Relaxed structures from a DFT study of the reaction SiH2Cl* → SiHCl* + H* (decomposition of an adsorbed fragment; the group's H moves to a surface Si atom that is three or more bonds from its site, and its Si atom bonds to a surface Si atom that is two bonds from its site) at the two atoms of one dimer (Ge-SiH2Cl and Ge-Cl) on otherwise clean Si(001)-2×1

They can include metastable forms and reference structures, such as a clean host or a free molecule. Learned potentials proposed many of the starting structures, and made any amorphous part.

A slab (Cl2Ge2H34Si111), relaxed in r2SCAN+rVV10 with the first 64 atoms held:
149
Lattice="15.3748 0 0 0 15.3748 0 0 0 25" pbc="T T F"
H 1.922 0.789 6
H 5.766 0.789 6
H 9.609 0.789 6
H 13.453 0.789 6
H 1.922 3.055 6
H 5.766 3.055 6
H 9.609 3.055 6
H 13.453 3.055 6
H 1.922 4.633 6
H 5.766 4.633 6
H 9.609 4.633 6
H 13.453 4.633 6
H 1.922 6.899 6
H 5.766 6.899 6
H 9.609 6.899 6
H 13.453 6.899 6
H 1.922 8.476 6
H 5.766 8.476 6
H 9.609 8.476 6
H 13.453 8.476 6
H 1.922 10.742 6
H 5.766 10.742 6
H 9.609 10.742 6
H 13.453 10.742 6
H 1.922 12.32 6
H 5.766 12.32 6
H 9.609 12.32 6
H 13.453 12.32 6
H 1.922 14.586 6
H 5.766 14.586 6
H 9.609 14.586 6
H 13.453 14.586 6
Si 1.922 1.922 6.968
Si 5.766 1.922 6.968
Si 9.609 1.922 6.968
Si 13.453 1.922 6.968
Si 1.922 5.766 6.968
Si 5.766 5.766 6.968
Si 9.609 5.766 6.968
Si 13.453 5.766 6.968
Si 1.922 9.609 6.968
Si 5.766 9.609 6.968
Si 9.609 9.609 6.968
Si 13.453 9.609 6.968
Si 1.922 13.453 6.968
Si 5.766 13.453 6.968
Si 9.609 13.453 6.968
Si 13.453 13.453 6.968
Si 0 1.922 8.327
Si 3.844 1.922 8.327
Si 7.687 1.922 8.327
Si 11.531 1.922 8.327
Si 0 5.766 8.327
Si 3.844 5.766 8.327
Si 7.687 5.766 8.327
Si 11.531 5.766 8.327
Si 0 9.609 8.327
Si 3.844 9.609 8.327
Si 7.687 9.609 8.327
Si 11.531 9.609 8.327
Si 0 13.453 8.327
Si 3.844 13.453 8.327
Si 7.687 13.453 8.327
Si 11.531 13.453 8.327
Si 7.629 0 9.703
Si 11.515 0 9.716
Si 3.899 3.844 9.681
Si 7.656 3.845 9.683
Si 11.568 3.849 9.697
Si 15.353 3.842 9.68
Si 3.859 7.682 9.675
Si 7.642 7.682 9.683
Si 11.578 7.671 9.667
Si 15.327 7.686 9.675
Si 3.902 11.539 9.671
Si 7.678 11.54 9.686
Si 11.609 11.544 9.672
Si 15.367 11.535 9.682
Si 3.864 15.369 9.692
Si 15.306 15.37 9.677
Si 1.943 3.845 10.939
Si 1.899 7.693 10.941
Si 9.62 7.676 10.916
Si 1.958 11.534 10.941
Si 9.66 11.579 10.925
Si 1.886 15.371 10.935
Si 9.6 3.875 10.971
Si 9.548 15.356 11.033
Si 5.783 3.839 11.143
Si 13.474 3.838 11.133
Si 5.737 7.686 11.116
Si 13.448 7.689 11.124
Si 5.78 11.55 11.117
Si 13.495 11.534 11.131
Si 13.42 15.352 11.135
Si 5.742 15.343 11.164
Si 9.725 9.621 12.143
Si 1.913 1.919 12.257
Si 9.593 1.97 12.315
Si 1.917 5.767 12.263
Si 9.593 5.794 12.314
Si 1.942 9.613 12.273
Si 1.914 13.456 12.27
Si 9.569 13.425 12.386
Si 5.727 1.909 12.543
Si 13.481 1.904 12.524
Si 5.735 5.773 12.538
Si 13.481 5.764 12.526
Si 5.754 9.621 12.48
Si 13.479 9.61 12.524
Si 5.783 13.421 12.602
Si 13.439 13.441 12.56
Si 7.872 9.632 13.491
Si 11.452 9.742 13.724
Si 0.112 1.807 13.804
Si 7.717 1.766 13.844
Si 11.464 1.902 13.773
Si 3.712 2.023 13.802
Si 3.722 5.661 13.8
Si 11.451 5.729 13.756
Si 0.112 5.882 13.809
Si 7.731 5.857 13.837
Si 0.115 9.499 13.788
Si 3.764 9.725 13.804
Si 3.728 13.338 13.808
Si 0.096 13.562 13.799
Si 11.442 13.265 13.871
Si 7.784 13.36 13.942
Si 0.987 3.845 14.533
Si 2.865 7.703 14.534
Si 0.98 11.531 14.521
Si 2.84 15.363 14.542
Si 8.484 3.795 14.615
Si 10.553 15.275 14.559
Ge 10.878 7.747 14.906
Si 10.846 3.814 14.987
Ge 8.391 7.885 15.049
Si 8.516 11.311 15.003
Si 8.322 15.303 15.209
Si 3.211 3.843 15.261
Si 0.639 7.699 15.264
Si 10.941 11.435 15.292
Si 3.193 11.53 15.256
Si 0.616 15.368 15.27
H 11.205 3.843 16.431
Si 7.81 9.675 16.638
Cl 11.689 7.721 16.943
Cl 5.763 9.621 16.957
H 8.431 9.624 17.989
